Relaxed structures from a DFT study of these cases:
- the etch step (*Si)SiCl3 + Cl2(g) → *SiCl + SiCl4(g) (Cl2 breaking the last Si-Si back bond; once the site has reacted with 2 Cl2; Ge in place of one of the site's Si neighbours) on Si(100)-(2×1), with one Cl on each dimer atom
- the etch step Cl2(g) → Cl (held as an anion, near the surface but with no covalent bond to it) + Cl (on a further Si and a further Si), with the surface's Si-Si parted (the first reaction of Cl2 near the Si-Si back bond of (*Si)SiCl3; once the site has reacted with 2 Cl2; Ge in place of one of the site's Si neighbours) on Si(100)-(2×1), with one Cl on each dimer atom

They can include metastable forms and reference structures, such as a clean host or a free molecule. Learned potentials proposed many of the starting structures, and made any amorphous part.

A slab (Cl8GeH16Si55), relaxed in r2SCAN+rVV10 with the first 32 atoms held:
80
Lattice="10.8715 0 0 0 10.8715 0 0 0 22.5" pbc="T T F"
H 0.805 0.805 6.004
H 6.24 0.804 6
H 1.913 1.913 6.004
H 7.35 1.914 6
H 3.523 3.523 6.004
H 8.958 3.522 6
H 4.63 4.63 6.004
H 10.068 4.632 6
H 0.804 6.24 6
H 6.241 6.241 6.004
H 1.914 7.35 6
H 7.348 7.348 6.004
H 3.522 8.958 6
H 8.959 8.959 6.004
H 4.632 10.068 6
H 10.066 10.066 6.004
Si 0 0 6.927
Si 5.436 0 6.927
Si 2.718 2.718 6.927
Si 8.154 2.718 6.927
Si 0 5.436 6.927
Si 5.436 5.436 6.927
Si 2.718 8.154 6.927
Si 8.154 8.154 6.927
Si 4.077 1.359 8.286
Si 9.513 1.359 8.286
Si 1.359 4.077 8.286
Si 6.795 4.077 8.286
Si 4.077 6.795 8.286
Si 9.513 6.795 8.286
Si 1.359 9.513 8.286
Si 6.795 9.513 8.286
Si 8.132 0.022 9.643
Si 5.459 2.697 9.643
Si 10.851 2.739 9.643
Si 8.173 5.415 9.641
Si 2.697 5.456 9.643
Si 0.021 8.134 9.641
Si 5.413 8.176 9.643
Si 2.739 10.849 9.643
Si 1.36 1.357 10.924
Si 4.078 4.076 10.923
Si 6.792 6.794 10.923
Si 9.513 9.515 10.923
Si 6.795 1.359 11.079
Si 9.51 4.077 11.073
Si 1.359 6.797 11.073
Si 4.077 9.512 11.079
Si 0.001 0 12.248
Si 2.727 2.709 12.24
Si 5.436 5.434 12.248
Si 8.149 8.158 12.241
Si 5.435 0.001 12.476
Si 8.157 2.717 12.475
Si 10.854 5.453 12.459
Si 2.719 8.15 12.475
Si 9.575 1.287 13.731
Si 4.012 1.424 13.728
Si 6.734 4.141 13.725
Si 4.148 6.732 13.731
Si 9.44 6.867 13.72
Si 6.859 9.448 13.725
Si 1.295 9.573 13.725
Ge 1.413 4.023 13.754
Si 2.22 0.491 14.944
Si 4.944 3.216 14.944
Si 7.651 5.939 14.937
Si 5.944 7.653 14.939
Si 10.368 8.655 14.937
Si 8.654 10.363 14.939
Si 0.492 2.181 14.968
Si 3.254 4.943 14.968
Cl 0.005 2.664 16.907
Cl 5.451 2.704 16.872
Cl 2.77 5.43 16.907
Cl 8.156 5.44 16.87
Cl 5.451 8.147 16.876
Cl 10.866 8.151 16.87
Cl 2.732 10.856 16.872
Cl 8.159 10.856 16.875

A slab (Cl8GeH16Si55), relaxed in r2SCAN+rVV10 with the first 32 atoms held:
80
Lattice="10.8715 0 0 0 10.8715 0 0 0 25" pbc="T T F"
H 0.805 0.805 6.004
H 6.24 0.804 6
H 1.913 1.913 6.004
H 7.35 1.914 6
H 3.523 3.523 6.004
H 8.958 3.522 6
H 4.63 4.63 6.004
H 10.068 4.632 6
H 0.804 6.24 6
H 6.241 6.241 6.004
H 1.914 7.35 6
H 7.348 7.348 6.004
H 3.522 8.958 6
H 8.959 8.959 6.004
H 4.632 10.068 6
H 10.066 10.066 6.004
Si 0 0 6.927
Si 5.436 0 6.927
Si 2.718 2.718 6.927
Si 8.154 2.718 6.927
Si 0 5.436 6.927
Si 5.436 5.436 6.927
Si 2.718 8.154 6.927
Si 8.154 8.154 6.927
Si 4.077 1.359 8.286
Si 9.513 1.359 8.286
Si 1.359 4.077 8.286
Si 6.795 4.077 8.286
Si 4.077 6.795 8.286
Si 9.513 6.795 8.286
Si 1.359 9.513 8.286
Si 6.795 9.513 8.286
Si 8.132 0.022 9.643
Si 5.459 2.696 9.643
Si 10.851 2.739 9.643
Si 8.173 5.414 9.641
Si 2.697 5.456 9.643
Si 0.021 8.134 9.641
Si 5.413 8.175 9.643
Si 2.739 10.848 9.643
Si 1.36 1.357 10.924
Si 4.078 4.076 10.923
Si 6.792 6.794 10.923
Si 9.513 9.515 10.923
Si 6.795 1.359 11.079
Si 9.51 4.076 11.073
Si 1.359 6.797 11.073
Si 4.077 9.512 11.079
Si 0.002 0 12.248
Si 2.727 2.709 12.24
Si 5.436 5.434 12.248
Si 8.148 8.159 12.241
Si 5.435 0 12.477
Si 8.158 2.717 12.475
Si 10.854 5.453 12.459
Si 2.719 8.149 12.475
Si 9.575 1.287 13.731
Si 4.012 1.424 13.727
Si 6.734 4.141 13.725
Si 4.149 6.732 13.731
Si 9.44 6.867 13.719
Si 6.859 9.448 13.725
Si 1.295 9.573 13.725
Ge 1.413 4.023 13.755
Si 2.22 0.491 14.943
Si 4.945 3.215 14.944
Si 7.652 5.939 14.936
Si 5.945 7.653 14.939
Si 10.368 8.655 14.936
Si 8.655 10.362 14.939
Si 0.493 2.18 14.968
Si 3.255 4.943 14.968
Cl 0.007 2.662 16.908
Cl 5.453 2.703 16.872
Cl 2.773 5.429 16.908
Cl 8.157 5.439 16.869
Cl 5.452 8.147 16.876
Cl 10.868 8.15 16.869
Cl 2.733 10.855 16.872
Cl 8.16 10.854 16.876

A slab (Cl10GeH16Si55), relaxed in r2SCAN+rVV10 with the first 32 atoms held:
82
Lattice="10.8715 0 0 0 10.8715 0 0 0 25" pbc="T T F"
H 0.805 0.805 6.004
H 6.24 0.804 6
H 1.913 1.913 6.004
H 7.35 1.914 6
H 3.523 3.523 6.004
H 8.958 3.522 6
H 4.63 4.63 6.004
H 10.068 4.632 6
H 0.804 6.24 6
H 6.241 6.241 6.004
H 1.914 7.35 6
H 7.348 7.348 6.004
H 3.522 8.958 6
H 8.959 8.959 6.004
H 4.632 10.068 6
H 10.066 10.066 6.004
Si 0 0 6.927
Si 5.436 0 6.927
Si 2.718 2.718 6.927
Si 8.154 2.718 6.927
Si 0 5.436 6.927
Si 5.436 5.436 6.927
Si 2.718 8.154 6.927
Si 8.154 8.154 6.927
Si 4.077 1.359 8.286
Si 9.513 1.359 8.286
Si 1.359 4.077 8.286
Si 6.795 4.077 8.286
Si 4.077 6.795 8.286
Si 9.513 6.795 8.286
Si 1.359 9.513 8.286
Si 6.795 9.513 8.286
Si 2.722 0.006 9.626
Si 8.132 0.026 9.637
Si 5.463 2.706 9.641
Si 2.694 5.445 9.644
Si 0.022 8.131 9.635
Si 5.429 8.148 9.625
Si 10.85 2.742 9.669
Si 8.176 5.411 9.664
Si 4.079 4.074 10.934
Si 9.515 9.516 10.906
Si 1.371 1.373 10.967
Si 6.786 6.781 10.958
Si 4.074 9.51 10.977
Si 6.812 1.384 11.069
Si 9.509 4.077 11.125
Si 1.341 6.772 11.064
Si 10.822 0.03 12.25
Si 8.203 8.126 12.236
Si 2.818 2.669 12.297
Si 5.355 5.471 12.294
Si 2.674 8.223 12.36
Si 5.476 10.796 12.353
Si 8.095 2.763 12.542
Si 0.042 5.41 12.527
Si 6.932 9.486 13.65
Si 4.055 1.196 13.679
Si 4.118 6.951 13.667
Si 1.22 9.535 13.666
Si 9.58 1.351 13.772
Ge 1.581 4 13.839
Si 6.572 4.169 13.808
Si 9.434 6.807 13.762
Si 2.206 0.356 14.914
Si 5.957 7.792 14.899
Si 10.321 8.646 14.934
Si 8.684 10.382 14.93
Si 0.571 2.149 14.999
Si 7.573 5.978 14.969
Si 5.221 2.639 15.093
Si 2.979 5.545 15.128
Cl 6.74 2.12 16.351
Cl 1.505 6.158 16.388
Cl 3.623 2.682 16.48
Cl 4.589 5.455 16.493
Cl 5.522 8.56 16.759
Cl 2.612 10.462 16.782
Cl 8.109 5.565 16.916
Cl 0.058 2.563 16.951
Cl 10.616 8.451 16.964
Cl 8.341 10.57 16.951

A slab (Cl10GeH16Si55), relaxed in r2SCAN+rVV10 with the first 32 atoms held:
82
Lattice="10.8715 0 0 0 10.8715 0 0 0 25" pbc="T T F"
H 0.805 0.805 6.004
H 6.24 0.804 6
H 1.913 1.913 6.004
H 7.35 1.914 6
H 3.523 3.523 6.004
H 8.958 3.522 6
H 4.63 4.63 6.004
H 10.068 4.632 6
H 0.804 6.24 6
H 6.241 6.241 6.004
H 1.914 7.35 6
H 7.348 7.348 6.004
H 3.522 8.958 6
H 8.959 8.959 6.004
H 4.632 10.068 6
H 10.066 10.066 6.004
Si 0 0 6.927
Si 5.436 0 6.927
Si 2.718 2.718 6.927
Si 8.154 2.718 6.927
Si 0 5.436 6.927
Si 5.436 5.436 6.927
Si 2.718 8.154 6.927
Si 8.154 8.154 6.927
Si 4.077 1.359 8.286
Si 9.513 1.359 8.286
Si 1.359 4.077 8.286
Si 6.795 4.077 8.286
Si 4.077 6.795 8.286
Si 9.513 6.795 8.286
Si 1.359 9.513 8.286
Si 6.795 9.513 8.286
Si 8.138 0.013 9.638
Si 0.005 2.72 9.629
Si 5.455 2.689 9.647
Si 8.157 5.422 9.637
Si 2.696 5.463 9.636
Si 0.026 8.132 9.644
Si 5.408 8.175 9.639
Si 2.733 -0.001 9.671
Si 4.062 4.076 10.916
Si 6.765 6.792 10.936
Si 9.521 9.515 10.927
Si 1.37 1.396 10.994
Si 9.523 4.057 11.001
Si 6.791 1.332 11.07
Si 1.381 6.807 11.074
Si 4.076 9.503 11.081
Si 8.112 8.183 12.229
Si 2.7 2.832 12.332
Si 5.42 5.39 12.258
Si 0.027 10.842 12.275
Si 8.228 2.667 12.393
Si 10.828 5.442 12.38
Si 2.761 8.129 12.507
Si 5.424 10.862 12.491
Si 6.85 4.112 13.594
Si 9.434 6.851 13.617
Si 9.59 1.261 13.734
Si 3.975 1.444 13.712
Si 4.206 6.682 13.796
Si 1.321 9.547 13.778
Si 6.865 9.454 13.777
Ge 1.337 4.172 13.865
Si 5.469 2.795 14.912
Si 7.723 5.873 14.879
Si 10.342 8.58 14.891
Si 2.201 0.533 14.97
Si 0.452 2.212 14.995
Si 6.037 7.599 14.971
Si 8.715 10.312 14.966
Si 2.603 5.743 15.293
Cl 2.485 7.75 15.973
Cl 6.497 1.502 16.106
Cl 4.757 4.125 16.333
Cl 8.234 5.184 16.75
Cl 10.408 7.879 16.832
Cl 2.766 0.145 16.916
Cl 10.681 2.448 16.933
Cl 5.706 8.023 16.96
Cl 8.576 10.503 17.021
Cl 1.976 4.981 17.123

A slab (Cl10GeH16Si55), relaxed in r2SCAN+rVV10 with the first 32 atoms held:
82
Lattice="10.8715 0 0 0 10.8715 0 0 0 25" pbc="T T F"
H 0.805 0.805 6.004
H 6.24 0.804 6
H 1.913 1.913 6.004
H 7.35 1.914 6
H 3.523 3.523 6.004
H 8.958 3.522 6
H 4.63 4.63 6.004
H 10.068 4.632 6
H 0.804 6.24 6
H 6.241 6.241 6.004
H 1.914 7.35 6
H 7.348 7.348 6.004
H 3.522 8.958 6
H 8.959 8.959 6.004
H 4.632 10.068 6
H 10.066 10.066 6.004
Si 0 0 6.927
Si 5.436 0 6.927
Si 2.718 2.718 6.927
Si 8.154 2.718 6.927
Si 0 5.436 6.927
Si 5.436 5.436 6.927
Si 2.718 8.154 6.927
Si 8.154 8.154 6.927
Si 4.077 1.359 8.286
Si 9.513 1.359 8.286
Si 1.359 4.077 8.286
Si 6.795 4.077 8.286
Si 4.077 6.795 8.286
Si 9.513 6.795 8.286
Si 1.359 9.513 8.286
Si 6.795 9.513 8.286
Si 8.138 0.013 9.638
Si 0.004 2.72 9.629
Si 5.455 2.689 9.647
Si 8.158 5.422 9.638
Si 2.695 5.463 9.636
Si 0.026 8.133 9.644
Si 5.408 8.174 9.638
Si 2.733 0 9.671
Si 4.063 4.076 10.915
Si 6.765 6.793 10.936
Si 9.522 9.516 10.927
Si 1.371 1.397 10.994
Si 9.523 4.057 11.003
Si 6.791 1.333 11.069
Si 1.381 6.807 11.074
Si 4.076 9.502 11.078
Si 8.114 8.182 12.23
Si 2.703 2.832 12.333
Si 5.418 5.393 12.258
Si 0.027 10.845 12.276
Si 8.226 2.668 12.396
Si 10.831 5.44 12.383
Si 2.76 8.131 12.506
Si 5.426 10.858 12.486
Si 6.844 4.114 13.597
Si 9.434 6.848 13.618
Si 9.591 1.264 13.735
Si 3.978 1.436 13.707
Si 4.206 6.688 13.795
Si 1.321 9.547 13.778
Si 6.868 9.456 13.776
Ge 1.343 4.174 13.869
Si 5.462 2.79 14.907
Si 7.72 5.874 14.881
Si 10.341 8.579 14.888
Si 2.202 0.533 14.969
Si 0.455 2.215 14.996
Si 6.038 7.603 14.97
Si 8.717 10.314 14.966
Si 2.602 5.758 15.297
Cl 2.496 7.774 15.969
Cl 6.506 1.517 16.11
Cl 4.702 4.101 16.322
Cl 8.217 5.187 16.756
Cl 10.41 7.877 16.829
Cl 2.77 0.154 16.916
Cl 10.691 2.45 16.935
Cl 5.717 8.026 16.96
Cl 8.581 10.506 17.021
Cl 1.949 5.018 17.13

A slab (Cl12GeH16Si55), relaxed in r2SCAN+rVV10 with the first 32 atoms held:
84
Lattice="10.8715 0 0 0 10.8715 0 0 0 25" pbc="T T F"
H 0.805 0.805 6.004
H 6.24 0.804 6
H 1.913 1.913 6.004
H 7.35 1.914 6
H 3.523 3.523 6.004
H 8.958 3.522 6
H 4.63 4.63 6.004
H 10.068 4.632 6
H 0.804 6.24 6
H 6.241 6.241 6.004
H 1.914 7.35 6
H 7.348 7.348 6.004
H 3.522 8.958 6
H 8.959 8.959 6.004
H 4.632 10.068 6
H 10.066 10.066 6.004
Si 0 0 6.927
Si 5.436 0 6.927
Si 2.718 2.718 6.927
Si 8.154 2.718 6.927
Si 0 5.436 6.927
Si 5.436 5.436 6.927
Si 2.718 8.154 6.927
Si 8.154 8.154 6.927
Si 4.077 1.359 8.286
Si 9.513 1.359 8.286
Si 1.359 4.077 8.286
Si 6.795 4.077 8.286
Si 4.077 6.795 8.286
Si 9.513 6.795 8.286
Si 1.359 9.513 8.286
Si 6.795 9.513 8.286
Si 8.146 0.022 9.637
Si 10.858 2.724 9.631
Si 8.099 5.448 9.628
Si 2.71 5.46 9.648
Si 0.059 8.125 9.641
Si 5.408 8.153 9.641
Si 5.458 2.716 9.651
Si 2.746 10.842 9.669
Si 9.414 4.043 10.948
Si 9.568 9.531 10.893
Si 1.397 1.399 10.963
Si 4.129 4.144 10.958
Si 6.738 6.8 11.001
Si 6.783 1.347 11.057
Si 1.411 6.803 11.096
Si 4.056 9.425 11.087
Si 10.734 5.444 12.231
Si 8.181 8.197 12.187
Si 2.822 2.772 12.275
Si 0.064 10.86 12.257
Si 8.135 2.713 12.449
Si 5.377 5.473 12.446
Si 5.448 10.789 12.393
Si 2.786 8.084 12.633
Ge 1.139 3.95 13.535
Si 4.035 1.294 13.642
Si 9.454 6.849 13.598
Si 9.567 1.27 13.667
Si 6.951 9.502 13.68
Si 6.762 4.139 13.774
Si 1.33 9.551 13.783
Si 4.232 6.785 14.122
Si 2.206 0.531 14.948
Si 0.44 2.153 14.914
Si 7.78 5.925 14.94
Si 10.365 8.595 14.875
Si 8.758 10.362 14.917
Si 5.297 2.723 14.96
Cl 1.29 5.672 14.99
Si 6.212 7.759 15.004
Cl 3.588 3.545 15.833
Si 3.536 6.254 16.438
Cl 6.296 1.834 16.492
Cl 8.55 5.332 16.748
Cl 3.114 8.26 16.699
Cl 0.065 2.803 16.812
Cl 10.665 8.078 16.838
Cl 6.313 8.706 16.844
Cl 8.795 0.006 16.914
Cl 2.684 0.412 16.946
Cl 5.347 5.743 17.332
Cl 2.287 5.486 17.913

A slab (Cl10GeH16Si54), relaxed in r2SCAN+rVV10 with the first 32 atoms held:
81
Lattice="10.8715 0 0 0 10.8715 0 0 0 25" pbc="T T F"
H 0.805 0.805 6.004
H 6.24 0.804 6
H 1.913 1.913 6.004
H 7.35 1.914 6
H 3.523 3.523 6.004
H 8.958 3.522 6
H 4.63 4.63 6.004
H 10.068 4.632 6
H 0.804 6.24 6
H 6.241 6.241 6.004
H 1.914 7.35 6
H 7.348 7.348 6.004
H 3.522 8.958 6
H 8.959 8.959 6.004
H 4.632 10.068 6
H 10.066 10.066 6.004
Si 0 0 6.927
Si 5.436 0 6.927
Si 2.718 2.718 6.927
Si 8.154 2.718 6.927
Si 0 5.436 6.927
Si 5.436 5.436 6.927
Si 2.718 8.154 6.927
Si 8.154 8.154 6.927
Si 4.077 1.359 8.286
Si 9.513 1.359 8.286
Si 1.359 4.077 8.286
Si 6.795 4.077 8.286
Si 4.077 6.795 8.286
Si 9.513 6.795 8.286
Si 1.359 9.513 8.286
Si 6.795 9.513 8.286
Si 8.129 0.023 9.647
Si 10.858 2.731 9.632
Si 2.708 5.45 9.637
Si 0.03 8.13 9.634
Si 2.746 10.85 9.611
Si 5.457 2.708 9.656
Si 8.127 5.429 9.675
Si 5.429 8.163 9.651
Si 1.35 1.313 10.896
Si 9.507 9.494 10.908
Si 4.07 4.085 10.954
Si 9.51 4.067 11.043
Si 6.703 6.761 11.035
Si 4.14 9.585 11.025
Si 6.793 1.369 11.088
Si 1.412 6.82 11.052
Si 2.747 2.639 12.189
Si 8.148 8.148 12.241
Si 10.861 10.848 12.242
Si 10.865 5.469 12.381
Si 2.79 8.251 12.372
Si 5.457 0.031 12.531
Si 8.163 2.719 12.469
Si 5.283 5.415 12.453
Ge 1.205 3.789 13.552
Si 9.508 1.201 13.725
Si 9.478 6.836 13.661
Si 1.351 9.574 13.675
Si 3.996 1.464 13.789
Si 6.763 4.134 13.762
Si 6.963 9.492 13.756
Si 4.192 7.077 13.852
Si 0.384 2.063 14.938
Si 7.744 5.922 14.943
Si 10.493 8.548 14.868
Si 2.197 0.483 14.957
Si 6.144 7.717 14.983
Si 8.813 10.235 14.978
Cl 2.628 4.371 15.102
Si 5.423 2.801 15.152
Cl 2.928 7.27 15.515
Cl 6.526 1.284 16.001
Cl 10.821 2.745 16.82
Cl 4.989 3.895 16.846
Cl 0.062 7.942 16.784
Cl 2.703 0.001 16.891
Cl 8.298 5.413 16.853
Cl 5.799 8.222 16.945
Cl 8.776 10.484 17.031

A slab (Cl10GeH16Si54), relaxed in r2SCAN+rVV10 with the first 32 atoms held:
81
Lattice="10.8715 0 0 0 10.8715 0 0 0 25" pbc="T T F"
H 0.805 0.805 6.004
H 6.24 0.804 6
H 1.913 1.913 6.004
H 7.35 1.914 6
H 3.523 3.523 6.004
H 8.958 3.522 6
H 4.63 4.63 6.004
H 10.068 4.632 6
H 0.804 6.24 6
H 6.241 6.241 6.004
H 1.914 7.35 6
H 7.348 7.348 6.004
H 3.522 8.958 6
H 8.959 8.959 6.004
H 4.632 10.068 6
H 10.066 10.066 6.004
Si 0 0 6.927
Si 5.436 0 6.927
Si 2.718 2.718 6.927
Si 8.154 2.718 6.927
Si 0 5.436 6.927
Si 5.436 5.436 6.927
Si 2.718 8.154 6.927
Si 8.154 8.154 6.927
Si 4.077 1.359 8.286
Si 9.513 1.359 8.286
Si 1.359 4.077 8.286
Si 6.795 4.077 8.286
Si 4.077 6.795 8.286
Si 9.513 6.795 8.286
Si 1.359 9.513 8.286
Si 6.795 9.513 8.286
Si 8.137 0.015 9.646
Si 10.858 2.728 9.626
Si 2.711 5.45 9.634
Si 0.035 8.135 9.64
Si 2.747 10.849 9.631
Si 5.466 2.703 9.655
Si 8.104 5.445 9.655
Si 5.423 8.165 9.654
Si 1.362 1.34 10.917
Si 4.106 4.111 10.943
Si 9.525 9.508 10.925
Si 9.458 4.054 10.983
Si 6.707 6.778 11.039
Si 6.798 1.347 11.086
Si 1.411 6.813 11.054
Si 4.118 9.545 11.057
Si 2.792 2.677 12.194
Si 8.159 8.157 12.248
Si 10.801 5.447 12.287
Si 0.016 10.865 12.265
Si 2.774 8.212 12.445
Si 8.169 2.706 12.453
Si 5.277 5.464 12.461
Si 5.466 10.864 12.522
Ge 1.221 3.874 13.483
Si 9.489 6.817 13.643
Si 9.57 1.265 13.743
Si 6.759 4.128 13.706
Si 1.349 9.579 13.724
Si 4.01 1.432 13.756
Si 6.965 9.477 13.783
Si 4.149 7.079 14.012
Cl 2.308 5.315 14.765
Si 7.776 5.861 14.914
Si 10.47 8.541 14.876
Si 2.214 0.511 14.976
Si 0.474 2.164 14.957
Si 6.207 7.658 15.036
Si 8.83 10.283 14.981
Si 5.395 2.813 15.08
Cl 3.163 7.874 15.781
Cl 6.496 1.437 16.13
Cl 4.573 3.979 16.555
Cl 0.112 2.872 16.843
Cl 8.299 5.242 16.803
Cl 10.865 7.899 16.788
Cl 2.705 0.169 16.943
Cl 6.149 8.156 17.034
Cl 8.837 10.607 17.023

A slab (Cl10GeH16Si54), relaxed in r2SCAN+rVV10 with the first 32 atoms held:
81
Lattice="10.8715 0 0 0 10.8715 0 0 0 25" pbc="T T F"
H 0.805 0.805 6.004
H 6.24 0.804 6
H 1.913 1.913 6.004
H 7.35 1.914 6
H 3.523 3.523 6.004
H 8.958 3.522 6
H 4.63 4.63 6.004
H 10.068 4.632 6
H 0.804 6.24 6
H 6.241 6.241 6.004
H 7.348 7.348 6.004
H 1.914 7.35 6
H 3.522 8.958 6
H 8.959 8.959 6.004
H 4.632 10.068 6
H 10.066 10.066 6.004
Si 0 0 6.927
Si 5.436 0 6.927
Si 2.718 2.718 6.927
Si 8.154 2.718 6.927
Si 0 5.436 6.927
Si 5.436 5.436 6.927
Si 2.718 8.154 6.927
Si 8.154 8.154 6.927
Si 4.077 1.359 8.286
Si 9.513 1.359 8.286
Si 1.359 4.077 8.286
Si 6.795 4.077 8.286
Si 4.077 6.795 8.286
Si 9.513 6.795 8.286
Si 1.359 9.513 8.286
Si 6.795 9.513 8.286
Si 8.141 0.015 9.647
Si 2.704 5.44 9.635
Si 8.157 5.415 9.631
Si 0.03 8.115 9.64
Si 5.427 8.167 9.625
Si 2.711 0.046 9.656
Si 5.455 2.691 9.654
Si 10.859 2.733 9.654
Si 4.065 4.067 10.945
Si 6.799 6.793 10.935
Si 9.53 9.5 10.919
Si 1.375 1.444 11.038
Si 9.46 4.036 11.04
Si 4.1 9.561 10.98
Si 6.805 1.357 11.083
Si 1.363 6.75 11.062
Si 5.437 5.405 12.246
Si 8.178 8.135 12.255
Si 2.761 8.198 12.313
Si 0.007 10.856 12.256
Si 2.751 2.839 12.437
Si 10.783 5.399 12.405
Si 5.454 10.845 12.444
Si 8.149 2.691 12.521
Si 4.266 6.931 13.559
Si 1.35 9.511 13.641
Si 4.038 1.362 13.722
Si 9.448 6.797 13.727
Si 6.905 9.452 13.719
Si 9.509 1.151 13.773
Si 6.708 4.146 13.759
Ge 0.999 3.875 13.916
Si 2.285 0.352 14.926
Cl 2.985 6.094 14.925
Si 6 7.692 14.91
Si 10.49 8.545 14.878
Si 7.643 5.938 14.97
Si 8.731 10.171 14.974
Si 0.428 1.851 15.056
Si 5.334 2.753 15.082
Cl 0.443 5.01 15.804
Cl 6.709 1.689 16.168
Cl 4.095 3.563 16.501
Cl 5.337 8.1 16.808
Cl 0.237 8.162 16.798
Cl 2.896 10.717 16.82
Cl 8.018 5.461 16.932
Cl 10.831 2.026 17.043
Cl 8.415 10.197 17.014

A slab (Cl10GeH16Si54), relaxed in r2SCAN+rVV10 with the first 32 atoms held:
81
Lattice="10.8715 0 0 0 10.8715 0 0 0 25" pbc="T T F"
H 0.805 0.805 6.004
H 6.24 0.804 6
H 1.913 1.913 6.004
H 7.35 1.914 6
H 3.523 3.523 6.004
H 8.958 3.522 6
H 4.63 4.63 6.004
H 10.068 4.632 6
H 0.804 6.24 6
H 6.241 6.241 6.004
H 7.348 7.348 6.004
H 1.914 7.35 6
H 3.522 8.958 6
H 8.959 8.959 6.004
H 4.632 10.068 6
H 10.066 10.066 6.004
Si 0 0 6.927
Si 5.436 0 6.927
Si 2.718 2.718 6.927
Si 8.154 2.718 6.927
Si 0 5.436 6.927
Si 5.436 5.436 6.927
Si 2.718 8.154 6.927
Si 8.154 8.154 6.927
Si 4.077 1.359 8.286
Si 9.513 1.359 8.286
Si 1.359 4.077 8.286
Si 6.795 4.077 8.286
Si 4.077 6.795 8.286
Si 9.513 6.795 8.286
Si 1.359 9.513 8.286
Si 6.795 9.513 8.286
Si 8.142 0.015 9.646
Si 2.705 5.439 9.635
Si 8.155 5.416 9.633
Si 0.031 8.114 9.64
Si 5.428 8.166 9.625
Si 2.71 0.048 9.655
Si 5.455 2.691 9.655
Si 10.859 2.733 9.654
Si 4.065 4.067 10.946
Si 6.792 6.79 10.942
Si 9.53 9.498 10.918
Si 1.374 1.444 11.039
Si 9.462 4.037 11.039
Si 4.102 9.564 10.975
Si 6.808 1.357 11.083
Si 1.365 6.75 11.062
Si 5.428 5.402 12.258
Si 8.178 8.133 12.255
Si 2.766 8.2 12.306
Si 0.007 10.854 12.255
Si 2.753 2.837 12.438
Si 10.786 5.399 12.407
Si 5.457 10.843 12.441
Si 8.154 2.691 12.519
Si 4.263 6.939 13.568
Si 1.353 9.508 13.637
Si 4.041 1.359 13.72
Si 9.45 6.797 13.726
Si 6.907 9.451 13.718
Si 9.51 1.15 13.771
Si 6.715 4.142 13.759
Ge 0.999 3.87 13.915
Si 2.29 0.348 14.922
Cl 2.947 6.176 14.945
Si 6.007 7.691 14.913
Si 10.491 8.545 14.876
Si 7.647 5.935 14.971
Si 8.732 10.172 14.974
Si 0.432 1.845 15.053
Si 5.335 2.754 15.077
Cl 0.45 4.996 15.807
Cl 6.689 1.692 16.188
Cl 4.081 3.599 16.461
Cl 5.355 8.101 16.814
Cl 0.232 8.158 16.797
Cl 2.901 10.712 16.816
Cl 8.024 5.457 16.932
Cl 10.838 2.017 17.041
Cl 8.412 10.202 17.013

A slab (Cl12GeH16Si55), relaxed in r2SCAN+rVV10 with the first 32 atoms held:
84
Lattice="10.8715 0 0 0 10.8715 0 0 0 30" pbc="T T F"
H 0.805 0.805 6.004
H 6.24 0.804 6
H 1.913 1.913 6.004
H 7.35 1.914 6
H 3.523 3.523 6.004
H 8.958 3.522 6
H 4.63 4.63 6.004
H 10.068 4.632 6
H 0.804 6.24 6
H 6.241 6.241 6.004
H 1.914 7.35 6
H 7.348 7.348 6.004
H 3.522 8.958 6
H 8.959 8.959 6.004
H 4.632 10.068 6
H 10.066 10.066 6.004
Si 0 0 6.927
Si 5.436 0 6.927
Si 2.718 2.718 6.927
Si 8.154 2.718 6.927
Si 0 5.436 6.927
Si 5.436 5.436 6.927
Si 2.718 8.154 6.927
Si 8.154 8.154 6.927
Si 4.077 1.359 8.286
Si 9.513 1.359 8.286
Si 1.359 4.077 8.286
Si 6.795 4.077 8.286
Si 4.077 6.795 8.286
Si 9.513 6.795 8.286
Si 1.359 9.513 8.286
Si 6.795 9.513 8.286
Si 8.146 0.022 9.637
Si 10.858 2.724 9.631
Si 8.099 5.448 9.628
Si 2.71 5.46 9.648
Si 0.059 8.125 9.641
Si 5.408 8.153 9.641
Si 5.458 2.716 9.651
Si 2.746 10.842 9.669
Si 9.414 4.043 10.949
Si 9.568 9.531 10.893
Si 1.397 1.399 10.963
Si 4.129 4.145 10.958
Si 6.738 6.801 11.001
Si 6.783 1.347 11.057
Si 1.411 6.803 11.097
Si 4.056 9.426 11.087
Si 10.734 5.444 12.231
Si 8.18 8.197 12.187
Si 2.822 2.772 12.275
Si 0.064 10.86 12.257
Si 8.135 2.713 12.449
Si 5.377 5.474 12.446
Si 5.448 10.789 12.393
Si 2.786 8.084 12.633
Ge 1.139 3.95 13.535
Si 4.035 1.294 13.642
Si 9.454 6.849 13.598
Si 9.567 1.27 13.667
Si 6.951 9.502 13.68
Si 6.762 4.14 13.774
Si 1.33 9.551 13.783
Si 4.232 6.785 14.122
Si 2.206 0.531 14.948
Si 0.44 2.153 14.915
Si 7.78 5.925 14.94
Si 10.364 8.595 14.875
Si 8.758 10.362 14.917
Si 5.297 2.723 14.96
Cl 1.29 5.672 14.99
Si 6.212 7.759 15.004
Cl 3.588 3.545 15.833
Si 3.536 6.254 16.438
Cl 6.296 1.834 16.492
Cl 8.55 5.332 16.748
Cl 3.114 8.261 16.699
Cl 0.065 2.803 16.813
Cl 10.665 8.078 16.838
Cl 6.313 8.706 16.844
Cl 8.795 0.006 16.914
Cl 2.684 0.412 16.946
Cl 5.347 5.743 17.332
Cl 2.286 5.486 17.913
